Relaxed crystal structures

Bi6GaO12 (R-3), relaxed in r2SCAN:
{"group": "R-3", "cell": {"a": 10.014, "c": 9.49}, "sites": [["Bi", "18f", 0.0525, 0.2554, 0.6674], ["Ga", "3a", 0, 0, 0], ["O", "18f", 0.0398, 0.2121, 0.3862], ["O", "18f", 0.0486, 0.1912, 0.8896]]}

Mg3Fe8Al (P3m1), relaxed in r2SCAN:
{"group": "P3m1", "cell": {"a": 4.939, "c": 7.973}, "sites": [["Mg", "1a", 0, 0, 0], ["Mg", "1a", 0, 0, 0.3812], ["Mg", "1b", "1/3", "2/3", 0.5047], ["Fe", "1c", "2/3", "1/3", 0.4402], ["Fe", "1c", "2/3", "1/3", 0.9403], ["Fe", "3d", 0.4999, 0.5001, 0.1871], ["Fe", "3d", 0.8331, 0.1669, 0.6948], ["Al", "1b", "1/3", "2/3", 0.8828]]}

UGeTe4 (Cmc21), relaxed in r2SCAN:
{"group": "Cmc2_1", "cell": {"a": 4.179, "b": 16.905, "c": 11.566}, "sites": [["U", "4a", 0, 0.1572, 0], ["Ge", "4a", 0, 0.2748, 0.2152], ["Te", "4a", 0, 0.1205, 0.7341], ["Te", "4a", 0, 0.2143, 0.4309], ["Te", "4a", 0, 0.4005, 0.6869], ["Te", "4a", 0, 0.4799, 0.4799]]}
